Relaxed structures from a DFT study of rock-salt MgO with 4 Be for Mg in 16 formula units; one quasi-random cell, (111) film at +2% biaxial strain

They can include metastable forms, forms that only their symmetry keeps from distorting, and reference structures, such as a clean host or a free molecule. Many lattices were held, and may come from another functional. Learned potentials proposed many of the starting structures, and made any amorphous part.

A crystal, started in the rock salt structure (4 Be, 12 Mg and 16 O atoms), loosely relaxed in PBEsol while clamped as a (111) film:
32
Lattice="4.1189 4.1425 4.0468 4.3058 4.3179 -4.4255 -4.1048 4.2802 -4.2422" pbc="T T T"
Be 0.679 7.037 -7.006
O 2.207 10.519 -6.594
O 0.194 8.4 -6.426
Mg 4.266 8.475 -4.517
Mg -1.933 6.431 -4.377
O 4.333 10.595 -4.414
Mg 2.091 6.345 -4.335
Mg 0.164 8.416 -4.346
O 0.045 6.373 -4.161
O 2.222 8.508 -4.168
O -2.187 4.325 -4.099
Be 2.673 8.979 -2.724
Be -1.827 4.639 -2.521
O 6.202 10.551 -2.501
O 4.091 8.341 -2.371
Mg 6.235 8.479 -2.354
O 2.074 10.441 -2.377
Mg 2.253 4.121 -2.3
Mg 4.177 6.218 -2.335
O -0.282 4.226 -2.17
O 2.127 6.121 -2.238
Mg 0.105 6.41 -2.142
Be 0.428 8.823 -0.647
Mg 6.295 6.346 -0.277
Mg 4.127 8.444 -0.315
O 6.127 8.366 -0.295
Mg 2.114 6.232 -0.237
O 4.145 6.264 -0.19
O -0.005 1.94 -0.07
O 2.036 4.135 -0.102
Mg 4.012 6.285 1.859
O 4.023 4.182 2.145

A crystal, started in the rock salt structure (4 Be, 12 Mg and 16 O atoms), relaxed in PBEsol while clamped as a (111) film:
32
Lattice="4.1641 4.1348 4.0564 4.3208 4.3153 -4.4223 -4.1198 4.2828 -4.2454" pbc="T T T"
O 0.345 8.556 -6.725
Be 1.847 8.041 -6.311
O 2.222 8.505 -4.842
Mg 2.281 10.538 -4.632
O 0.115 6.343 -4.548
Mg 0.184 8.51 -4.463
Mg 2.36 6.441 -4.439
O 2.513 4.311 -4.326
Mg -2.074 6.315 -4.29
Be 4.078 12.218 -4.146
Mg 4.397 6.488 -2.45
O 2.195 6.547 -2.353
O 0.286 8.472 -2.447
O 4.449 8.65 -2.409
O 2.393 10.6 -2.431
O 0.281 4.3 -2.296
Mg 0.014 6.312 -2.33
Mg 0.191 2.199 -2.163
O -1.904 2.26 -2.166
Mg 2.264 4.279 -2.229
Be 3.809 10.028 -2.015
Be 1.72 8.074 -1.906
O 2.236 8.416 -0.477
O 4.347 6.346 -0.307
Mg 4.287 8.376 -0.252
Mg 0.06 4.312 -0.155
O 2.247 4.321 -0.181
O 0.063 6.431 -0.248
O 0.068 2.297 -0.083
Mg 2.188 6.38 -0.142
O 2.133 2.254 1.96
Mg 2.223 4.275 1.957

A crystal, started in the rock salt structure (4 Be, 12 Mg and 16 O atoms), relaxed in r2SCAN+rVV10 while clamped as a (111) film:
32
Lattice="4.1436 4.1135 4.0364 4.3059 4.2969 -4.406 -4.0974 4.262 -4.2262" pbc="T T T"
O 0.346 8.52 -6.695
O -1.755 6.442 -6.463
Be 1.841 8 -6.278
O 2.218 8.464 -4.819
Mg 2.276 10.488 -4.618
O 0.121 6.314 -4.527
Mg 2.357 6.41 -4.422
Mg 0.188 8.472 -4.446
O 2.495 4.291 -4.309
Mg -2.057 6.289 -4.274
Be 4.053 12.153 -4.121
Mg 4.383 6.459 -2.446
O 0.288 8.43 -2.44
O 4.435 8.609 -2.405
O 0.281 4.28 -2.286
Mg 0.016 6.281 -2.326
O 2.189 6.508 -2.344
Mg 0.195 2.191 -2.156
O -1.892 2.25 -2.158
Mg 2.254 4.267 -2.219
Be 3.788 9.971 -2.007
Be 1.708 8.029 -1.894
O 2.24 8.379 -0.487
O 4.331 6.315 -0.309
O 0.066 6.402 -0.251
Mg 4.279 8.336 -0.255
Mg 0.062 4.292 -0.157
O 2.238 4.3 -0.182
O 0.07 2.285 -0.085
Mg 2.186 6.352 -0.144
O 2.123 2.241 1.949
Mg 2.214 4.255 1.945

A crystal, started in the rock salt structure (4 Be, 12 Mg and 16 O atoms), relaxed in LDA while clamped as a (111) film:
32
Lattice="4.1096 4.085 4.009 4.2584 4.2573 -4.3603 -4.0744 4.2328 -4.1909" pbc="T T T"
O 0.322 8.455 -6.627
Be 1.825 7.956 -6.235
O 2.188 8.401 -4.768
Mg 2.241 10.412 -4.559
O 0.109 6.268 -4.485
Mg 2.313 6.359 -4.381
Mg 0.172 8.406 -4.407
O 2.466 4.255 -4.271
Mg -2.052 6.247 -4.237
Be 4.024 12.084 -4.096
Mg 4.33 6.402 -2.41
O 0.268 8.367 -2.408
O 4.377 8.535 -2.369
O 2.348 10.468 -2.392
O 0.265 4.245 -2.261
Mg 0.009 6.236 -2.298
O 2.159 6.462 -2.314
Mg 2.232 4.228 -2.2
O -1.889 2.231 -2.136
Mg 0.184 2.167 -2.136
Be 3.761 9.915 -1.991
Be 1.695 7.98 -1.877
O 2.19 8.314 -0.451
O 4.281 6.264 -0.293
O 2.21 4.257 -0.173
O 0.057 6.355 -0.236
Mg 4.226 8.274 -0.244
O 0.061 2.259 -0.081
Mg 0.05 4.258 -0.15
Mg 2.152 6.297 -0.136
O 2.104 2.219 1.941
Mg 2.193 4.222 1.938
